Relaxed point defects in GeSnTe2 (Pmn21)

Each is one defect in a periodic cell, named by the atoms that it adds and removes. Nearby atoms may have rearranged, and its site needn't be the most stable one. Unless it was free, the lattice is the bulk crystal's, which may come from another functional.

One Te vacancy (Ge12Sn12Te23, charge +2), loosely relaxed in r2SCAN+rVV10:
47
Lattice="0 0 -9.5332 0 -11.9136 0 -12.7765 0 0" pbc="T T T"
Te -8.535 -10.665 -9.528
Te -6.416 -7.261 -9.508
Te -10.594 -7.185 -9.52
Te -2.047 -7.232 -9.515
Ge -8.521 -1.44 -8.986
Ge -0.029 -1.417 -9.009
Ge -4.241 -1.45 -8.948
Sn -12.711 -8.303 -7.806
Sn -4.233 -7.555 -7.507
Sn -8.558 -7.561 -7.407
Te -4.169 -4.582 -7.238
Te -10.707 -1.309 -7.195
Te -6.39 -1.203 -7.155
Te -8.542 -4.612 -7.087
Te -2.096 -1.202 -7.147
Ge -6.386 -10.426 -6.67
Ge -10.692 -10.56 -6.634
Ge -2.102 -10.447 -6.558
Sn -6.363 -4.28 -5.169
Te -8.536 -10.651 -4.877
Te -10.744 -7.249 -4.873
Te -4.275 -10.641 -4.816
Te -6.306 -7.22 -4.771
Te -2.128 -7.169 -4.767
Sn -10.447 -4.338 -4.751
Te -12.77 -10.71 -4.747
Sn -2.477 -4.257 -4.72
Ge -12.773 -1.49 -4.196
Ge -8.485 -1.418 -4.223
Ge -4.297 -1.409 -4.221
Sn -8.549 -7.684 -2.877
Sn -4.251 -7.675 -2.681
Sn -0.032 -7.529 -2.721
Te -8.498 -4.673 -2.473
Te -12.761 -4.574 -2.465
Te -10.611 -1.197 -2.397
Te -6.403 -1.226 -2.385
Te -2.169 -1.246 -2.412
Te -4.217 -4.688 -2.226
Ge -2.242 -10.466 -1.967
Ge -10.554 -10.412 -1.908
Ge -6.412 -10.454 -1.821
Sn -10.645 -4.242 -0.446
Sn -2.039 -4.28 -0.262
Te -0.017 -10.653 -0.205
Te -4.267 -10.681 -0.054
Sn -6.417 -4.357 -0.079

One Te vacancy (Ge12Sn12Te23, charge -2), loosely relaxed in r2SCAN+rVV10:
47
Lattice="0 0 -9.5332 0 -11.9136 0 -12.7765 0 0" pbc="T T T"
Te -6.363 -7.214 -9.454
Te -8.363 -10.641 -9.412
Ge -8.5 -1.398 -9.119
Ge -0.049 -1.442 -9.063
Ge -4.186 -1.547 -8.856
Sn -12.623 -8.726 -8.237
Sn -4.162 -7.52 -7.539
Sn -8.523 -7.437 -7.318
Te -12.707 -5.067 -7.291
Te -10.673 -1.297 -7.32
Te -4.162 -4.579 -7.197
Te -8.422 -4.542 -7.107
Te -6.377 -1.318 -7.12
Te -2.08 -1.185 -7.051
Ge -6.458 -10.535 -7.029
Ge -10.714 -10.558 -6.69
Ge -2.07 -10.377 -6.561
Sn -10.725 -4.198 -5.274
Sn -1.985 -4.432 -5.235
Te -8.502 -10.502 -5.047
Te -4.299 -10.562 -4.923
Te -6.238 -7.237 -4.86
Sn -6.313 -4.34 -4.934
Te -10.628 -7.184 -4.823
Te -12.743 -10.681 -4.734
Te -2.053 -7.323 -4.675
Ge -4.331 -1.294 -4.525
Ge -12.656 -1.453 -3.996
Ge -8.724 -1.093 -4.001
Sn -8.458 -7.521 -2.866
Sn -12.714 -7.407 -2.652
Sn -4.161 -7.626 -2.603
Te -2.251 -1.331 -2.576
Te -8.475 -4.564 -2.478
Te -6.425 -1.081 -2.52
Te -4.14 -4.678 -2.386
Te -12.67 -4.489 -2.34
Ge -1.994 -10.629 -2.033
Te -10.885 -0.519 -2.004
Ge -6.286 -10.302 -1.686
Sn -6.336 -4.278 -0.468
Ge -0.001 -10.988 -0.416
Te -2.052 -7.287 -0.162
Sn -10.667 -4.467 -0.197
Te -10.423 -7.405 -0.141
Sn -1.931 -4.233 -0.145
Te -4.09 -10.756 -0.039

One Ge vacancy (Ge11Sn12Te24, charge -2), relaxed in r2SCAN+rVV10:
47
Lattice="0 0 -9.5332 0 -11.9136 0 -12.7765 0 0" pbc="T T T"
Te -0.004 -10.888 -9.527
Te -6.371 -7.22 -9.518
Ge -8.566 -1.488 -8.819
Ge -4.256 -1.439 -8.835
Sn -12.758 -7.811 -7.619
Sn -8.512 -7.6 -7.48
Sn -4.257 -7.607 -7.512
Te -12.75 -4.793 -7.226
Te -8.493 -4.655 -7.163
Te -4.229 -4.655 -7.179
Te -6.411 -1.186 -7.067
Te -10.608 -1.299 -7.014
Te -2.242 -1.284 -7
Ge -10.64 -10.551 -6.662
Ge -2.179 -10.548 -6.636
Ge -6.383 -10.402 -6.568
Sn -10.693 -4.308 -5.18
Sn -2.08 -4.308 -5.188
Sn -6.379 -4.298 -5.113
Te -0.024 -10.641 -4.857
Te -8.525 -10.576 -4.783
Te -4.302 -10.595 -4.742
Te -10.626 -7.245 -4.748
Te -6.352 -7.226 -4.74
Te -2.106 -7.243 -4.72
Ge -8.63 -1.356 -4.397
Ge -4.178 -1.39 -4.367
Ge -0.017 -1.393 -4.252
Sn -12.774 -7.596 -2.692
Sn -8.521 -7.596 -2.711
Sn -4.237 -7.573 -2.679
Te -6.412 -1.265 -2.491
Te -10.656 -1.191 -2.473
Te -12.749 -4.644 -2.375
Te -8.501 -4.649 -2.417
Te -4.223 -4.629 -2.404
Te -2.129 -1.186 -2.437
Ge -6.409 -10.568 -1.86
Ge -10.747 -10.431 -1.771
Ge -2.035 -10.405 -1.75
Sn -6.393 -4.25 -0.394
Sn -10.643 -4.265 -0.344
Sn -2.123 -4.252 -0.339
Te -8.574 -10.727 -0.011
Te -4.254 -10.685 -0.019
Te -10.589 -7.223 -0.013
Te -2.113 -7.224 -0.03

One Sn vacancy (Ge12Sn11Te24, charge -2), relaxed in r2SCAN+rVV10:
47
Lattice="0 0 -9.5332 0 -11.9136 0 -12.7765 0 0" pbc="T T T"
Te -12.77 -10.869 -9.523
Te -6.399 -7.276 -9.416
Ge -8.54 -1.466 -8.986
Ge -4.252 -1.496 -8.991
Ge -12.768 -1.902 -8.722
Sn -4.266 -7.538 -7.418
Sn -8.587 -7.502 -7.326
Te -12.77 -4.602 -7.213
Te -8.536 -4.575 -7.226
Te -4.194 -4.607 -7.181
Te -6.395 -1.226 -7.198
Te -10.605 -1.222 -7.084
Te -2.198 -1.247 -7.092
Ge -2.145 -10.451 -6.738
Ge -10.67 -10.414 -6.702
Ge -6.389 -10.444 -6.676
Sn -10.742 -4.363 -5.158
Sn -6.405 -4.418 -5.131
Sn -2.099 -4.359 -5.096
Te -8.521 -10.654 -4.872
Te -4.27 -10.654 -4.874
Te -0.029 -10.648 -4.892
Te -6.351 -7.287 -4.855
Te -10.703 -7.293 -4.761
Te -2.085 -7.257 -4.654
Ge -8.536 -1.434 -4.269
Ge -4.265 -1.43 -4.261
Ge -0.006 -1.411 -4.292
Sn -8.652 -7.519 -2.613
Sn -4.11 -7.535 -2.461
Sn -0.028 -7.546 -2.537
Te -10.653 -1.176 -2.475
Te -2.127 -1.19 -2.458
Te -12.74 -4.603 -2.433
Te -8.475 -4.567 -2.408
Te -4.283 -4.59 -2.434
Te -6.398 -1.182 -2.432
Ge -6.387 -10.409 -1.862
Ge -10.725 -10.415 -1.801
Ge -2.04 -10.427 -1.786
Sn -2.148 -4.425 -0.378
Sn -10.657 -4.417 -0.32
Sn -6.428 -4.362 -0.319
Te -4.237 -10.71 -0.051
Te -10.601 -7.28 -0.078
Te -2.079 -7.322 -0.064
Te -8.54 -10.686 -0.049

One interstitial Te atom (Ge12Sn12Te25, charge -2), relaxed in r2SCAN+rVV10:
49
Lattice="0 0 -9.5332 0 -11.9136 0 -12.7765 0 0" pbc="T T T"
Te -6.38 -7.227 -9.451
Te -2.11 -7.194 -9.489
Te -12.275 -10.611 -9.221
Ge -8.557 -1.6 -9.086
Ge -4.531 -1.38 -9.07
Ge -12.646 -1.44 -8.964
Sn -0.008 -7.472 -7.475
Sn -8.526 -7.674 -7.384
Sn -4.245 -7.515 -7.382
Te -2.214 -1.266 -7.34
Te -4.247 -4.585 -7.248
Te -12.683 -4.549 -7.239
Te -6.566 -1.287 -7.175
Te -8.511 -4.727 -7.138
Te -10.546 -1.398 -7.125
Ge -10.518 -10.604 -6.939
Ge -2.145 -10.503 -6.892
Ge -6.48 -10.506 -6.717
Sn -2.119 -4.064 -5.273
Te -12.69 -10.696 -5.226
Sn -6.401 -4.346 -5.13
Te -4.276 -10.667 -5.027
Sn -10.643 -4.425 -5.042
Te -6.372 -7.282 -4.824
Te -2.069 -6.962 -4.753
Te -8.481 -10.66 -4.729
Te -10.656 -7.336 -4.708
Ge -4.258 -1.469 -4.334
Ge -8.527 -1.41 -4.285
Ge -0.041 -1.442 -4.328
Te -1.907 -9.729 -2.765
Sn -8.526 -7.557 -2.703
Sn -4.223 -7.628 -2.701
Sn -0.006 -7.412 -2.49
Te -8.444 -4.619 -2.473
Te -2.214 -1.4 -2.503
Te -6.367 -1.311 -2.491
Te -10.75 -1.168 -2.511
Te -4.235 -4.638 -2.399
Te -12.739 -4.388 -2.42
Ge -6.584 -10.53 -2.186
Ge -10.696 -10.411 -1.939
Ge -2.161 -11.219 -0.654
Sn -10.615 -4.264 -0.417
Sn -6.358 -4.314 -0.359
Sn -2.147 -4.229 -0.387
Te -8.568 -10.778 -0.296
Te -4.781 -10.596 -0.024
Te -10.582 -7.219 -0.023

One interstitial Ge atom (Ge13Sn12Te24, charge +4), relaxed in r2SCAN+rVV10:
49
Lattice="0 0 -9.5332 0 -11.9136 0 -12.7765 0 0" pbc="T T T"
Te -10.609 -7.133 -9.495
Ge -4.221 -1.534 -9.054
Ge -12.644 -1.417 -8.993
Ge -8.67 -1.448 -8.994
Sn -4.253 -7.941 -7.691
Sn -8.476 -7.666 -7.504
Sn -0.068 -7.55 -7.511
Te -8.503 -4.672 -7.255
Te -12.732 -4.565 -7.306
Te -6.431 -1.151 -7.346
Te -2.097 -1.053 -7.326
Te -4.274 -4.645 -7.015
Te -10.663 -1.18 -7.043
Ge -10.643 -10.402 -6.54
Ge -6.394 -10.395 -6.5
Ge -2.192 -10.266 -6.447
Sn -1.914 -3.397 -5.494
Sn -6.651 -3.45 -5.417
Sn -10.624 -4.391 -5.169
Te -4.301 -10.992 -4.8
Te -10.624 -7.279 -4.753
Te -8.503 -10.651 -4.716
Te -0.042 -10.613 -4.732
Te -2.118 -7.464 -4.736
Te -6.353 -7.425 -4.713
Ge -4.226 -5.892 -4.668
Ge -0.03 -1.376 -4.175
Ge -8.492 -1.391 -4.121
Ge -4.259 -1.888 -3.831
Sn -4.346 -8.708 -2.914
Sn -12.686 -7.549 -2.576
Sn -8.626 -7.472 -2.584
Te -4.173 -4.483 -2.468
Te -0.024 -4.633 -2.404
Te -8.453 -4.548 -2.439
Te -10.678 -1.212 -2.444
Te -6.482 -1.287 -2.176
Te -2.061 -1.298 -2.209
Ge -10.663 -10.415 -1.879
Ge -6.459 -10.535 -1.756
Ge -2.074 -10.528 -1.803
Sn -6.364 -4.474 -0.378
Sn -10.634 -4.144 -0.431
Sn -2.054 -4.486 -0.308
Te -6.345 -7.361 -0.061
Te -2.126 -7.377 -0.1
Te -4.267 -10.748 -0.002
Te -12.734 -10.634 -0.014
Te -8.604 -10.645 -0.01

One interstitial Ge atom (Ge13Sn12Te24, charge +2), loosely relaxed in r2SCAN+rVV10:
49
Lattice="0 0 -9.5332 0 -11.9136 0 -12.7765 0 0" pbc="T T T"
Te -10.664 -7.293 -9.524
Te -6.292 -7.337 -9.519
Te -4.453 -10.67 -9.424
Te -12.561 -10.688 -9.337
Te -2.152 -7.235 -9.34
Ge -4.329 -1.466 -9.162
Ge -8.548 -1.571 -9.103
Ge -12.708 -1.539 -9.016
Sn -8.518 -7.717 -7.55
Sn -0.006 -7.604 -7.352
Sn -4.307 -7.727 -7.292
Te -6.442 -1.368 -7.308
Te -2.183 -1.399 -7.314
Te -8.47 -4.784 -7.213
Te -4.2 -4.793 -7.151
Te -12.738 -4.684 -7.164
Te -10.607 -1.343 -7.17
Ge -2.226 -10.674 -6.871
Ge -6.552 -10.573 -6.799
Ge -10.561 -10.545 -6.787
Sn -6.366 -4.364 -5.171
Sn -2.113 -4.066 -5.231
Sn -10.601 -4.427 -5.132
Te -4.397 -10.915 -5.011
Te -0.027 -10.838 -5.045
Te -8.519 -10.813 -4.862
Te -10.559 -7.378 -4.703
Te -2.072 -7.355 -4.74
Te -6.388 -7.309 -4.651
Ge -8.547 -1.584 -4.218
Ge -0.074 -1.582 -4.211
Ge -4.269 -1.717 -4.081
Ge -2.231 -9.882 -3.579
Sn -12.655 -7.589 -2.658
Sn -8.541 -7.572 -2.553
Sn -4.322 -7.489 -2.634
Te -12.696 -4.69 -2.517
Te -4.233 -4.592 -2.455
Te -10.72 -1.249 -2.443
Te -2.137 -1.073 -2.365
Te -8.464 -4.648 -2.342
Te -6.426 -1.3 -2.343
Ge -6.41 -10.517 -1.955
Ge -10.677 -10.469 -1.894
Ge -2.067 -9.679 -0.964
Sn -2.047 -3.827 -0.7
Sn -10.637 -4.333 -0.366
Sn -6.36 -4.398 -0.275
Te -8.539 -10.754 -0.149

One interstitial Ge atom (Ge13Sn12Te24, charge +3, atomic moments summing to 0.6 μB), relaxed in r2SCAN+rVV10:
49
Lattice="0 0 -9.5332 0 -11.9136 0 -12.7765 0 0" pbc="T T T"
Ge -4.233 -1.489 -9.058
Ge -8.645 -1.455 -8.971
Ge -12.653 -1.447 -8.972
Sn -4.261 -7.735 -7.605
Sn -8.507 -7.662 -7.513
Sn -0.026 -7.54 -7.53
Te -4.241 -4.575 -7.352
Te -6.415 -1.143 -7.315
Te -2.106 -1.032 -7.317
Te -8.568 -4.67 -7.202
Te -12.678 -4.56 -7.244
Te -10.66 -1.207 -7.029
Ge -10.642 -10.428 -6.536
Ge -6.365 -10.363 -6.468
Ge -2.2 -10.226 -6.426
Sn -2.009 -3.447 -5.561
Sn -6.535 -3.564 -5.506
Sn -10.656 -4.456 -5.03
Te -4.286 -11.04 -4.787
Te -6.314 -7.397 -4.788
Te -2.151 -7.375 -4.763
Te -8.493 -10.678 -4.71
Te -0.046 -10.627 -4.723
Te -10.637 -7.349 -4.744
Ge -4.249 -5.622 -4.657
Ge -8.46 -1.441 -4.152
Ge -0.047 -1.397 -4.198
Ge -4.258 -2.083 -3.675
Sn -4.299 -8.661 -3.016
Sn -8.545 -7.523 -2.665
Sn -12.77 -7.569 -2.626
Te -8.429 -4.591 -2.494
Te -0.024 -4.641 -2.493
Te -10.665 -1.24 -2.474
Te -4.227 -4.531 -2.19
Te -6.51 -1.291 -2.154
Te -2.033 -1.304 -2.192
Ge -10.656 -10.444 -1.886
Ge -6.448 -10.522 -1.766
Ge -2.087 -10.524 -1.8
Sn -10.631 -4.18 -0.52
Sn -1.995 -4.453 -0.256
Sn -6.504 -4.42 -0.243
Te -2.115 -7.361 -0.073
Te -12.728 -10.66 -0.017
Te -8.613 -10.66 -0.011
Te -4.269 -10.704 -0.009
Te -6.36 -7.327 -0.037
Te -10.608 -7.153 -0.012

One interstitial Ge atom (Ge13Sn12Te24, charge +1, atomic moments summing to 0.6 μB), relaxed in r2SCAN+rVV10:
49
Lattice="0 0 -9.5332 0 -11.9136 0 -12.7765 0 0" pbc="T T T"
Te -4.611 -10.656 -9.495
Te -10.671 -7.293 -9.48
Te -6.336 -7.329 -9.513
Te -2.136 -7.225 -9.391
Te -12.389 -10.671 -9.335
Ge -4.353 -1.426 -9.162
Ge -8.549 -1.609 -9.065
Ge -12.668 -1.485 -9.051
Sn -8.543 -7.687 -7.469
Sn -4.287 -7.718 -7.352
Te -2.163 -1.328 -7.359
Sn -0.037 -7.599 -7.342
Te -6.448 -1.357 -7.269
Te -8.47 -4.757 -7.217
Te -4.206 -4.782 -7.17
Te -12.765 -4.677 -7.17
Te -10.612 -1.384 -7.147
Ge -2.201 -10.603 -6.891
Ge -10.53 -10.587 -6.808
Ge -6.521 -10.563 -6.775
Sn -6.362 -4.391 -5.171
Sn -2.125 -4.103 -5.219
Sn -10.617 -4.427 -5.144
Te -4.34 -10.892 -5.011
Te -0.028 -10.771 -5.042
Te -8.486 -10.812 -4.809
Te -10.578 -7.379 -4.756
Te -2.115 -7.351 -4.702
Te -6.393 -7.325 -4.665
Ge -8.501 -1.576 -4.247
Ge -0.071 -1.516 -4.233
Ge -4.222 -1.7 -4.098
Ge -2.23 -9.872 -3.42
Sn -12.676 -7.597 -2.666
Sn -8.558 -7.597 -2.592
Sn -4.357 -7.512 -2.577
Te -12.702 -4.689 -2.515
Te -4.239 -4.591 -2.454
Te -10.704 -1.263 -2.47
Te -8.487 -4.673 -2.361
Te -6.394 -1.358 -2.377
Te -2.122 -1.063 -2.346
Ge -6.502 -10.574 -2.053
Ge -10.608 -10.49 -1.938
Ge -2.082 -9.791 -0.79
Sn -2.062 -3.836 -0.684
Sn -10.646 -4.344 -0.371
Sn -6.381 -4.391 -0.292
Te -8.53 -10.795 -0.178

One interstitial Sn atom (Ge12Sn13Te24, charge +4), relaxed in r2SCAN+rVV10:
49
Lattice="0 0 -9.5332 0 -11.9136 0 -12.7765 0 0" pbc="T T T"
Te -10.613 -7.119 -9.478
Ge -4.233 -1.531 -9.018
Ge -12.64 -1.416 -9.013
Ge -8.679 -1.434 -9.005
Sn -4.256 -8.071 -7.754
Sn -8.467 -7.69 -7.515
Sn -0.064 -7.566 -7.494
Te -6.456 -1.095 -7.355
Te -12.721 -4.584 -7.272
Te -2.078 -1.029 -7.339
Te -8.501 -4.679 -7.228
Te -4.262 -4.497 -7.205
Te -10.666 -1.186 -7.055
Ge -10.637 -10.411 -6.539
Ge -6.409 -10.344 -6.464
Ge -2.179 -10.256 -6.442
Sn -6.622 -3.397 -5.467
Sn -1.922 -3.353 -5.518
Sn -10.623 -4.395 -5.131
Te -4.296 -11.018 -4.819
Te -2.036 -7.54 -4.754
Te -8.516 -10.676 -4.696
Te -0.031 -10.627 -4.73
Te -6.448 -7.527 -4.69
Te -10.621 -7.283 -4.743
Sn -4.243 -5.831 -4.731
Ge -0.034 -1.386 -4.172
Ge -8.483 -1.422 -4.103
Ge -4.257 -1.921 -3.786
Sn -4.332 -8.736 -2.943
Sn -12.67 -7.566 -2.568
Sn -8.656 -7.487 -2.545
Te -8.444 -4.562 -2.453
Te -0.025 -4.642 -2.406
Te -10.681 -1.221 -2.437
Te -4.184 -4.421 -2.325
Te -6.485 -1.279 -2.156
Te -2.047 -1.288 -2.198
Ge -10.666 -10.416 -1.906
Ge -6.475 -10.524 -1.773
Ge -2.06 -10.519 -1.811
Sn -10.63 -4.136 -0.445
Sn -6.426 -4.454 -0.32
Sn -2.013 -4.485 -0.254
Te -6.343 -7.351 -0.074
Te -2.115 -7.379 -0.09
Te -4.27 -10.748 -0.022
Te -12.722 -10.632 -0.027
Te -8.621 -10.634 -0.032

One interstitial Sn atom (Ge12Sn13Te24, charge +2), loosely relaxed in r2SCAN+rVV10:
49
Lattice="0 0 -9.5332 0 -11.9136 0 -12.7765 0 0" pbc="T T T"
Te -4.507 -10.639 -9.398
Te -12.455 -10.693 -9.311
Te -2.164 -7.169 -9.237
Ge -8.576 -1.558 -9.155
Ge -4.308 -1.423 -9.196
Ge -12.687 -1.535 -9.008
Sn -8.534 -7.768 -7.599
Te -6.472 -1.381 -7.387
Sn -12.755 -7.554 -7.285
Te -2.161 -1.378 -7.341
Sn -4.347 -7.688 -7.222
Te -8.467 -4.833 -7.226
Te -4.207 -4.771 -7.168
Te -12.741 -4.64 -7.16
Te -10.577 -1.329 -7.16
Ge -2.246 -10.667 -6.892
Ge -6.592 -10.615 -6.856
Ge -10.507 -10.535 -6.768
Sn -6.386 -4.369 -5.182
Sn -2.126 -4.167 -5.172
Te -4.456 -10.988 -5.111
Te -12.77 -10.823 -5.105
Sn -10.583 -4.437 -5.139
Te -8.489 -10.829 -4.824
Te -2.083 -7.243 -4.792
Te -10.542 -7.376 -4.692
Te -6.421 -7.316 -4.647
Ge -0.064 -1.557 -4.268
Ge -8.53 -1.6 -4.217
Ge -4.288 -1.801 -4.087
Sn -2.285 -9.964 -3.402
Sn -12.664 -7.574 -2.693
Sn -4.358 -7.459 -2.655
Sn -8.549 -7.533 -2.503
Te -12.682 -4.686 -2.508
Te -10.726 -1.267 -2.478
Te -4.227 -4.569 -2.427
Te -2.143 -1.132 -2.389
Te -8.471 -4.618 -2.347
Te -6.411 -1.325 -2.326
Ge -10.674 -10.495 -1.972
Ge -6.401 -10.54 -2.029
Ge -2.019 -9.633 -0.706
Sn -2.031 -3.887 -0.663
Sn -10.63 -4.293 -0.35
Sn -6.372 -4.408 -0.256
Te -8.526 -10.749 -0.241
Te -10.677 -7.264 -0.014
Te -6.28 -7.34 -0.012

One interstitial Sn atom (Ge12Sn13Te24, charge +3, atomic moments summing to 0.6 μB), loosely relaxed in r2SCAN+rVV10:
49
Lattice="0 0 -9.5332 0 -11.9136 0 -12.7765 0 0" pbc="T T T"
Te -10.62 -7.147 -9.498
Ge -4.241 -1.54 -8.979
Ge -12.656 -1.439 -8.996
Ge -8.653 -1.436 -8.985
Sn -4.244 -8.082 -7.785
Sn -8.486 -7.662 -7.495
Sn -0.036 -7.528 -7.468
Te -4.209 -4.416 -7.441
Te -6.445 -1.074 -7.305
Te -2.08 -1.003 -7.311
Te -8.544 -4.654 -7.186
Te -12.693 -4.563 -7.211
Te -10.665 -1.213 -7.045
Ge -10.644 -10.44 -6.542
Ge -6.378 -10.275 -6.411
Ge -2.202 -10.19 -6.402
Sn -2.013 -3.368 -5.571
Sn -6.549 -3.453 -5.528
Sn -10.664 -4.442 -5.004
Te -4.28 -11.05 -4.779
Te -2.099 -7.475 -4.787
Te -8.514 -10.718 -4.703
Te -0.035 -10.642 -4.729
Te -6.406 -7.516 -4.733
Te -10.617 -7.337 -4.737
Sn -4.286 -5.619 -4.741
Ge -0.042 -1.408 -4.192
Ge -8.462 -1.471 -4.128
Ge -4.245 -2.049 -3.678
Sn -4.303 -8.68 -2.983
Sn -12.732 -7.597 -2.635
Sn -8.596 -7.556 -2.59
Te -0.02 -4.654 -2.501
Te -8.405 -4.632 -2.489
Te -10.675 -1.244 -2.448
Te -6.507 -1.282 -2.15
Te -2.018 -1.298 -2.183
Te -4.22 -4.478 -2.149
Ge -10.663 -10.431 -1.915
Ge -6.493 -10.517 -1.801
Ge -2.048 -10.52 -1.833
Sn -10.623 -4.179 -0.522
Sn -6.508 -4.387 -0.222
Sn -1.981 -4.433 -0.249
Te -4.27 -10.72 -0.08
Te -2.078 -7.339 -0.06
Te -12.714 -10.656 -0.038
Te -8.637 -10.644 -0.037
Te -6.363 -7.306 -0.044

One interstitial Sn atom (Ge12Sn13Te24, charge +1, atomic moments summing to 0.6 μB), loosely relaxed in r2SCAN+rVV10:
49
Lattice="0 0 -9.5332 0 -11.9136 0 -12.7765 0 0" pbc="T T T"
Te -4.787 -10.611 -9.498
Te -10.707 -7.257 -9.527
Te -12.22 -10.674 -9.333
Te -2.159 -7.242 -9.307
Ge -4.376 -1.351 -9.217
Ge -8.566 -1.556 -9.12
Ge -12.624 -1.463 -9.031
Sn -8.543 -7.803 -7.603
Te -2.155 -1.267 -7.413
Sn -4.313 -7.662 -7.269
Sn -0.03 -7.541 -7.309
Te -6.483 -1.386 -7.318
Te -8.486 -4.86 -7.236
Te -4.232 -4.745 -7.162
Te -12.762 -4.631 -7.165
Te -10.565 -1.371 -7.119
Ge -2.152 -10.557 -6.929
Ge -6.508 -10.604 -6.817
Ge -10.528 -10.57 -6.733
Sn -10.598 -4.436 -5.157
Sn -6.406 -4.368 -5.191
Te -4.336 -10.88 -5.084
Sn -2.139 -4.245 -5.137
Te -0.001 -10.745 -5.032
Te -2.114 -7.262 -4.773
Te -8.459 -10.818 -4.745
Te -10.559 -7.378 -4.716
Te -6.428 -7.308 -4.639
Ge -8.49 -1.594 -4.27
Ge -0.045 -1.514 -4.347
Ge -4.229 -1.701 -4.183
Sn -2.231 -9.963 -3.023
Sn -12.682 -7.591 -2.703
Sn -4.355 -7.492 -2.632
Sn -8.569 -7.554 -2.515
Te -12.69 -4.7 -2.491
Te -10.724 -1.327 -2.534
Te -4.24 -4.587 -2.438
Te -6.373 -1.385 -2.412
Te -2.12 -1.141 -2.41
Te -8.491 -4.642 -2.341
Ge -6.519 -10.593 -2.238
Ge -10.629 -10.553 -2.106
Sn -2.048 -3.887 -0.658
Te -8.527 -10.768 -0.358
Sn -6.397 -4.357 -0.269
Sn -10.632 -4.286 -0.336
Ge -2.092 -9.898 -0.248
Te -6.296 -7.294 -0.018

Te in place of one Ge atom (Ge11Sn12Te25, charge +2), loosely relaxed in r2SCAN+rVV10:
48
Lattice="0 0 -9.5332 0 -11.9136 0 -12.7765 0 0" pbc="T T T"
Te -2.138 -7.327 -9.453
Ge -4.298 -1.406 -9.159
Ge -8.546 -1.376 -8.939
Te -12.743 -1.483 -8.738
Sn -8.51 -7.649 -7.595
Sn -0.002 -7.443 -7.5
Sn -4.306 -7.546 -7.385
Te -6.342 -1.253 -7.287
Te -8.506 -4.7 -7.243
Te -4.235 -4.613 -7.146
Te -12.743 -4.469 -7.14
Te -2.259 -1.073 -7.136
Te -10.346 -0.758 -6.861
Ge -6.382 -10.501 -6.684
Ge -2.157 -10.268 -6.544
Ge -10.721 -9.83 -6.34
Sn -6.417 -4.389 -5.174
Sn -10.602 -4.33 -5.164
Sn -2.166 -4.277 -5.059
Te -8.526 -11.046 -4.956
Te -4.293 -10.827 -4.845
Te -6.43 -7.333 -4.787
Te -2.08 -7.231 -4.825
Te -0.087 -10.591 -4.683
Te -10.639 -7.276 -4.664
Ge -0.009 -1.416 -4.278
Ge -4.265 -1.671 -4.094
Ge -8.506 -1.988 -3.948
Sn -4.265 -7.643 -2.836
Sn -0.062 -7.61 -2.678
Sn -8.532 -7.559 -2.647
Te -4.242 -4.678 -2.454
Te -12.75 -4.682 -2.434
Te -10.743 -1.33 -2.372
Te -2.105 -1.277 -2.39
Te -8.469 -4.599 -2.328
Te -6.354 -1.285 -2.263
Ge -10.623 -10.564 -1.98
Ge -6.439 -10.479 -1.993
Ge -2.193 -10.491 -1.938
Sn -2.142 -4.406 -0.418
Sn -10.666 -4.345 -0.339
Sn -6.34 -4.35 -0.296
Te -8.526 -10.652 -0.154
Te 0.001 -10.671 -0.154
Te -4.332 -10.636 -0.142
Te -10.638 -7.277 -0.074
Te -6.329 -7.282 -0.013

Te in place of one Ge atom (Ge11Sn12Te25, charge +1, atomic moments summing to 0.6 μB), loosely relaxed in r2SCAN+rVV10:
48
Lattice="0 0 -9.5332 0 -11.9136 0 -12.7765 0 0" pbc="T T T"
Te -6.325 -7.297 -9.506
Te -2.15 -7.238 -9.454
Ge -4.293 -1.394 -9.164
Ge -8.577 -1.363 -8.998
Te -12.714 -1.59 -8.75
Sn -8.513 -7.651 -7.559
Sn -0.015 -7.634 -7.526
Sn -4.281 -7.518 -7.359
Te -6.375 -1.26 -7.324
Te -8.497 -4.707 -7.212
Te -12.742 -4.696 -7.118
Te -4.234 -4.597 -7.116
Te -2.206 -1.105 -7.146
Te -10.473 -0.826 -6.964
Ge -6.406 -10.521 -6.695
Ge -2.138 -10.31 -6.582
Ge -10.695 -9.878 -6.325
Sn -10.62 -4.365 -5.169
Sn -6.415 -4.358 -5.134
Sn -2.131 -4.345 -5.046
Te -8.5 -11.025 -4.915
Te -4.303 -10.814 -4.879
Te -6.427 -7.303 -4.773
Te -2.078 -7.274 -4.779
Te -0.087 -10.602 -4.682
Te -10.64 -7.308 -4.637
Ge -0.001 -1.425 -4.286
Ge -4.26 -1.635 -4.124
Ge -8.516 -1.922 -3.985
Sn -4.265 -7.654 -2.808
Sn -8.521 -7.553 -2.634
Sn -0.054 -7.571 -2.581
Te -4.233 -4.687 -2.431
Te -12.748 -4.644 -2.382
Te -10.736 -1.308 -2.377
Te -2.107 -1.261 -2.41
Te -8.494 -4.595 -2.315
Te -6.352 -1.275 -2.272
Ge -10.634 -10.526 -2.063
Ge -6.424 -10.467 -1.965
Ge -2.18 -10.456 -1.999
Sn -2.133 -4.304 -0.382
Te -0.001 -10.448 -0.317
Sn -6.349 -4.373 -0.301
Sn -10.683 -4.306 -0.28
Te -8.556 -10.632 -0.179
Te -4.289 -10.629 -0.122
Te -10.634 -7.235 -0.042
